Relaxed point defects in Y2MnFeO6 (P21/c)

Each is one defect in a periodic cell, named by the atoms that it adds and removes. Nearby atoms may have rearranged, and its site needn't be the most stable one. Unless it was free, the lattice is the bulk crystal's, which may come from another functional.

One Mn vacancy (Fe16Mn15O96Y32, net moment 7 μB), relaxed in r2SCAN+U:
159
Lattice="-0.0367 0 -11.3919 0.0551 10.569 17.0879 15.0018 0 -11.291" pbc="T T T"
O 14.611 1.483 -18.799
Y 13.101 0.106 -17.43
O 11.656 1.008 -15.906
O 14.597 0.967 -15.895
Y 13.103 2.58 -14.547
O 9.345 0.591 -14.413
Y 9.353 2.731 -13.746
O 14.591 1.548 -13.22
O 7.07 1.563 -13.19
O 11.658 1.624 -13.069
O 10.799 4.283 -12.451
Y 5.626 0.1 -11.783
Y 13.257 0.297 -11.732
Y 13.177 5.238 -11.714
O 9.335 2.038 -11.552
Mn 7.478 2.643 -11.337
Fe 11.229 2.658 -11.276
O 13.058 3.167 -11.115
Y 1.805 0.049 -10.98
O 7.062 1.076 -10.326
O 14.58 6.357 -10.276
O 4.156 0.998 -10.23
O 11.69 0.998 -10.212
O 14.628 0.818 -10.016
O 10.767 3.693 -9.585
O 7.895 3.719 -9.487
Y 13.354 2.567 -9.01
Y 5.608 2.552 -8.925
O 1.804 0.519 -8.731
O 9.372 0.605 -8.707
O 9.356 5.893 -8.696
Mn 7.501 0.001 -8.494
Fe 11.285 0.049 -8.491
Mn 7.492 5.286 -8.481
Fe 11.259 5.28 -8.479
O 13.178 4.713 -8.221
Y 1.844 2.696 -8.108
Y 9.361 2.746 -8.058
O 7.061 1.562 -7.482
O 4.135 1.613 -7.403
O 11.755 1.646 -7.388
O 11.696 6.917 -7.362
O 14.591 6.904 -7.339
O 3.29 4.265 -6.774
O 7.937 4.202 -6.652
O 10.868 4.277 -6.714
Y 5.624 0.087 -6.084
Y 5.599 5.395 -6.086
Y 13.131 5.327 -6.006
O 1.825 2.038 -5.894
O 9.38 2.03 -5.869
O 9.372 7.342 -5.857
Fe 11.298 7.953 -5.655
Mn 0.004 2.61 -5.645
Mn 7.497 2.641 -5.645
Fe 11.276 2.617 -5.647
Fe 3.731 2.655 -5.637
Mn 15.003 7.96 -5.604
O 13.194 3.173 -5.368
O 5.624 3.254 -5.421
O 13.226 8.586 -5.406
Y 9.383 5.198 -5.213
O 4.15 1.006 -4.561
O 7.073 1.079 -4.638
O 7.062 6.361 -4.639
O 11.696 6.322 -4.533
O 14.581 6.262 -4.475
O 3.25 3.64 -3.907
O 10.868 3.667 -3.882
O 10.885 8.948 -3.886
O 0.353 3.735 -3.85
O 7.942 3.719 -3.806
Y 5.645 2.538 -3.228
Y 13.13 7.809 -3.214
O 1.812 0.604 -3.068
O 1.795 5.894 -3.1
O 9.366 5.912 -3.028
Mn 0.009 0.003 -2.87
Fe 3.748 0.02 -2.81
Fe 3.709 5.23 -2.804
Mn 7.512 5.285 -2.801
Fe 11.238 5.306 -2.756
Mn 15.019 5.331 -2.762
Mn 15.028 10.497 -2.755
O 5.628 4.683 -2.592
O 13.182 4.761 -2.572
O 13.227 9.941 -2.513
Y 9.409 8.054 -2.358
Y 1.666 2.749 -2.255
O 7.074 6.841 -1.787
O 14.617 6.909 -1.793
O 4.234 1.6 -1.702
O 4.145 6.901 -1.723
O 11.681 6.931 -1.678
O 0.363 4.471 -1.26
O 3.3 4.292 -1.076
O 7.937 4.21 -0.961
O 7.959 9.493 -0.962
O 10.902 9.574 -1.032
Y 5.645 5.383 -0.39
O 1.943 2.109 -0.164
O 1.825 7.291 -0.212
O 9.397 7.345 -0.161
Fe 3.766 2.638 0.011
Fe 3.744 7.885 0.031
Mn 7.52 7.924 0.043
Fe 11.32 7.898 0.061
Mn 15.023 7.897 0.052
O 5.665 3.25 0.272
O 5.658 8.514 0.259
O 13.218 8.532 0.308
Y 1.725 5.033 0.438
Y 9.373 5.198 0.494
Y 9.417 10.455 0.488
O 7.117 6.353 1.051
O 4.216 6.313 1.159
O 11.739 6.287 1.177
O 3.336 3.657 1.791
O 10.905 8.926 1.82
O 3.331 8.952 1.756
O 0.412 3.756 1.947
O 7.958 8.999 1.886
Y 5.655 7.822 2.456
Y 13.185 7.826 2.506
O 1.846 5.907 2.634
Mn 0.032 5.304 2.919
Fe 3.741 5.286 2.856
Mn 7.538 10.565 2.89
Fe 11.301 10.565 2.937
O 5.654 4.697 3.123
O 5.664 9.962 3.105
O 13.244 9.994 3.148
Y 1.9 8.046 3.272
Y 9.405 8.029 3.338
O 7.096 6.853 3.913
O 4.153 6.932 3.988
O 0.432 9.653 4.505
O 10.863 9.545 4.634
O 3.322 9.573 4.614
O 0.416 4.181 4.724
O 7.953 9.497 4.742
O 1.806 7.386 5.49
Mn 7.532 7.929 5.749
Fe 3.761 7.962 5.731
O 5.665 8.523 5.961
Y 1.884 5.191 6.136
Y 9.424 10.464 6.183
O 4.146 6.287 6.815
O 0.446 8.928 7.478
O 3.379 8.921 7.47
O 7.986 9.01 7.581
Y 5.656 7.806 8.155
Fe 3.802 10.541 8.562
O 5.691 9.948 8.817
Y 1.92 8.014 8.978
O 0.48 9.519 10.259
O 3.373 9.529 10.316
Y 1.929 10.452 11.819
O 0.475 9.009 13.204
